Relaxed structures: P42/nmc ZrO2(100) on I-42d CaGeN2(001)

3 cells of ZrO2(100) on 2 of CaGeN2(001), with [001] along [010]; the film is strained by +4.5% and +0.8% in the plane and −1.0% along its normal. The learned potential PET-MAD placed the film on the substrate, for up to three pairs of terminations. DFT then relaxed up to 6 Å on each side of the interface, with the rest of the substrate held and the rest of the film rigid, and the same atoms of each slab alone.

The interface (22 Ca, 22 Ge, 44 N, 66 O and 33 Zr atoms), relaxed in r2SCAN+rVV10:
187
Lattice="5.4352 0 0 0 10.8705 0 0 0 51.84" pbc="T T F"
N 0.778 1.96 6.696
N 0.778 7.395 6.696
Ca 2.791 2.735 7.081
Ca 2.791 8.17 7.081
Ge 0.262 0.447 7.369
Ge 0.262 5.882 7.369
N 1.355 4.582 8.081
N 1.355 10.017 8.081
N 4.088 0.88 8.172
N 4.088 6.315 8.172
Ca 0.104 2.784 9.017
Ge 2.734 5.411 9.04
Ca 0.104 8.219 9.017
Ge 2.734 10.846 9.04
N 3.634 4.009 9.859
N 3.634 9.444 9.859
N 1.813 1.285 9.996
N 1.813 6.72 9.996
Ca 5.413 0.003 10.82
Ge 2.728 2.687 10.813
Ca 5.413 5.439 10.82
Ge 2.728 8.123 10.813
N 4.066 1.784 11.736
N 1.351 3.634 11.662
N 4.066 7.22 11.736
N 1.351 9.069 11.662
Ca 2.718 0 12.58
Ge 0 2.718 12.58
Ca 2.718 5.435 12.58
Ge 0 8.153 12.58
N 0.928 1.359 13.463
N 4.507 4.076 13.463
N 0.928 6.794 13.463
N 4.507 9.512 13.463
Ge 0 0 14.347
Ca 2.718 2.718 14.347
Ge 0 5.435 14.347
Ca 2.718 8.153 14.347
N 4.076 0.928 15.23
N 1.359 4.507 15.23
N 4.076 6.364 15.23
N 1.359 9.942 15.23
Ge 2.718 0 16.113
Ca 0 2.718 16.113
Ge 2.718 5.435 16.113
Ca 0 8.153 16.113
N 1.789 1.359 16.997
N 3.646 4.076 16.997
N 1.789 6.794 16.997
N 3.646 9.512 16.997
Ca 0 0 17.88
Ge 2.718 2.718 17.88
Ca 0 5.435 17.88
Ge 2.718 8.153 17.88
N 4.076 1.789 18.764
N 1.359 3.646 18.764
N 4.076 7.224 18.764
N 1.359 9.081 18.764
Ca 2.718 0 19.647
Ge 0 2.718 19.647
Ca 2.718 5.435 19.647
Ge 0 8.153 19.647
N 0.921 1.317 20.428
N 4.532 4.075 20.549
N 4.496 9.506 20.501
N 0.9 6.808 20.646
Ca 2.594 2.751 21.335
Ge 5.375 0.047 21.366
Ge 0.014 5.371 21.517
Ca 2.744 8.182 21.451
N 3.969 1.048 22.069
N 1.262 10.031 22.327
N 4.032 6.229 22.373
N 1.337 4.483 22.534
Ca 0.076 8.047 22.914
Ge 2.684 0.143 23.051
Ge 2.738 5.376 23.411
Ca 5.274 2.67 23.497
N 3.652 9.551 23.596
N 1.741 1.457 23.992
N 1.901 6.996 24.003
Ge 3.159 8.142 24.571
N 3.433 4.216 24.772
Ca 0.163 10.494 24.846
Ge 2.818 2.4 25.15
N 4.303 1.393 25.363
N 4.68 7.826 25.399
Ca 0.479 5.869 25.54
O 2.229 2.715 26.88
O 2.88 9.942 27.139
O 0.038 10.102 27.093
O 1.977 5.931 27.163
Zr 3.526 4.536 27.267
Zr 4.208 0.952 27.406
Zr 4.286 8.345 27.424
O 4.754 6.136 27.54
O 4.868 2.958 27.626
Zr 1.517 10.003 28.712
O 2.893 8.1 28.941
O 0.281 8.233 28.889
O 0.21 0.855 28.994
O 2.825 0.952 28.954
Zr 1.1 2.741 28.989
Zr 1.097 6.267 29.011
O 2.761 4.348 29.085
O 0.23 4.519 29.488
O 2.01 9.94 30.734
O 1.989 2.573 30.83
O 2.09 6.361 30.811
O 4.788 6.405 30.814
Zr 3.733 0.884 30.864
O 4.718 2.662 30.862
Zr 3.866 4.541 30.854
Zr 3.725 8.164 30.86
O 4.67 9.945 30.904
O 2.697 0.886 32.579
O 5.417 0.884 32.578
Zr 0.984 2.696 32.58
O 2.697 4.51 32.579
O 5.417 4.508 32.578
Zr 0.984 6.319 32.58
O 2.697 8.133 32.579
O 5.417 8.131 32.578
Zr 0.984 9.943 32.58
Zr 3.723 0.88 34.361
O 2.013 2.687 34.359
O 4.729 2.691 34.358
Zr 3.723 4.504 34.361
O 2.013 6.311 34.359
O 4.729 6.314 34.358
Zr 3.723 8.127 34.361
O 2.013 9.934 34.359
O 4.729 9.937 34.358
O 2.697 0.886 36.139
O 5.417 0.884 36.139
Zr 0.984 2.696 36.14
O 2.697 4.51 36.139
O 5.417 4.508 36.139
Zr 0.984 6.319 36.14
O 2.697 8.133 36.139
O 5.417 8.131 36.139
Zr 0.984 9.943 36.14
Zr 3.723 0.88 37.921
O 2.013 2.687 37.92
O 4.729 2.691 37.918
Zr 3.723 4.504 37.921
O 2.013 6.311 37.92
O 4.729 6.314 37.918
Zr 3.723 8.127 37.921
O 2.013 9.934 37.92
O 4.729 9.937 37.918
O 2.697 0.886 39.7
O 5.417 0.884 39.699
Zr 0.984 2.696 39.7
O 2.697 4.51 39.7
O 5.417 4.508 39.699
Zr 0.984 6.319 39.7
O 2.697 8.133 39.7
O 5.417 8.131 39.699
Zr 0.984 9.943 39.7
Zr 3.806 0.887 41.341
O 4.734 2.697 41.347
Zr 3.806 4.51 41.341
O 4.734 6.32 41.347
Zr 3.806 8.134 41.341
O 4.734 9.944 41.347
O 2.037 2.695 41.522
O 2.037 6.319 41.522
O 2.037 9.942 41.522
O 3.039 0.885 43.264
O 3.039 4.508 43.264
O 3.039 8.132 43.264
O 0.404 0.882 43.352
O 0.404 4.505 43.352
O 0.404 8.129 43.352
Zr 1.579 2.694 43.608
Zr 1.579 6.317 43.608
Zr 1.579 9.941 43.608
Zr 4.367 0.883 44.782
Zr 4.367 4.506 44.782
Zr 4.367 8.13 44.782
O 0.053 2.694 45.14
O 2.995 2.698 45.084
O 0.053 6.317 45.14
O 2.995 6.321 45.084
O 0.053 9.941 45.14
O 2.995 9.944 45.084

The strained slab of P42/nmc ZrO2(100) alone (66 O and 33 Zr atoms), relaxed in r2SCAN+rVV10:
99
Lattice="5.4352 0 0 0 10.8705 0 0 0 32" pbc="T T F"
O 0.064 2.698 7.011
O 0.064 6.322 7.011
O 0.064 9.945 7.011
O 2.999 2.698 7.074
O 3 6.322 7.074
O 2.999 9.945 7.074
Zr 4.36 0.886 7.366
Zr 4.36 4.51 7.366
Zr 4.36 8.134 7.366
Zr 1.57 2.698 8.54
Zr 1.57 6.322 8.54
Zr 1.57 9.945 8.54
O 0.364 0.886 8.81
O 0.364 4.51 8.811
O 0.364 8.133 8.811
O 3.003 0.886 8.87
O 3.003 4.51 8.87
O 3.003 8.133 8.87
O 2.027 2.699 10.617
O 2.027 6.322 10.617
O 2.027 9.946 10.617
Zr 3.798 0.884 10.791
O 4.72 2.696 10.79
Zr 3.798 4.507 10.791
O 4.72 6.32 10.79
Zr 3.798 8.131 10.791
O 4.72 9.943 10.79
O 2.69 0.887 12.437
O 5.41 0.885 12.437
Zr 0.977 2.696 12.438
O 2.69 4.511 12.437
O 5.41 4.508 12.437
Zr 0.977 6.32 12.438
O 2.69 8.134 12.437
O 5.41 8.132 12.437
Zr 0.977 9.943 12.438
Zr 3.716 0.881 14.219
O 2.006 2.688 14.218
O 4.721 2.691 14.216
Zr 3.716 4.504 14.219
O 2.006 6.311 14.218
O 4.721 6.315 14.216
Zr 3.716 8.128 14.219
O 2.006 9.935 14.218
O 4.721 9.938 14.216
O 2.69 0.887 15.998
O 5.41 0.885 15.997
Zr 0.977 2.696 15.998
O 2.69 4.511 15.998
O 5.41 4.508 15.997
Zr 0.977 6.32 15.998
O 2.69 8.134 15.998
O 5.41 8.132 15.997
Zr 0.977 9.943 15.998
Zr 3.716 0.881 17.779
O 2.006 2.688 17.778
O 4.721 2.691 17.776
Zr 3.716 4.504 17.779
O 2.006 6.311 17.778
O 4.721 6.315 17.776
Zr 3.716 8.128 17.779
O 2.006 9.935 17.778
O 4.721 9.938 17.776
O 2.69 0.887 19.558
O 5.41 0.885 19.557
Zr 0.977 2.696 19.559
O 2.69 4.511 19.558
O 5.41 4.508 19.557
Zr 0.977 6.32 19.559
O 2.69 8.134 19.558
O 5.41 8.132 19.557
Zr 0.977 9.943 19.559
Zr 3.799 0.887 21.2
O 4.726 2.698 21.205
Zr 3.799 4.511 21.2
O 4.726 6.321 21.205
Zr 3.799 8.134 21.2
O 4.726 9.945 21.205
O 2.029 2.696 21.38
O 2.029 6.319 21.38
O 2.029 9.943 21.38
O 3.031 0.885 23.123
O 3.031 4.509 23.123
O 3.031 8.132 23.123
O 0.397 0.883 23.21
O 0.397 4.506 23.21
O 0.397 8.13 23.21
Zr 1.572 2.694 23.466
Zr 1.572 6.318 23.466
Zr 1.572 9.941 23.466
Zr 4.36 0.883 24.64
Zr 4.36 4.507 24.64
Zr 4.36 8.13 24.64
O 2.988 2.698 24.943
O 2.988 6.322 24.943
O 2.988 9.945 24.943
O 0.045 2.695 24.998
O 0.045 6.318 24.998
O 0.045 9.942 24.998
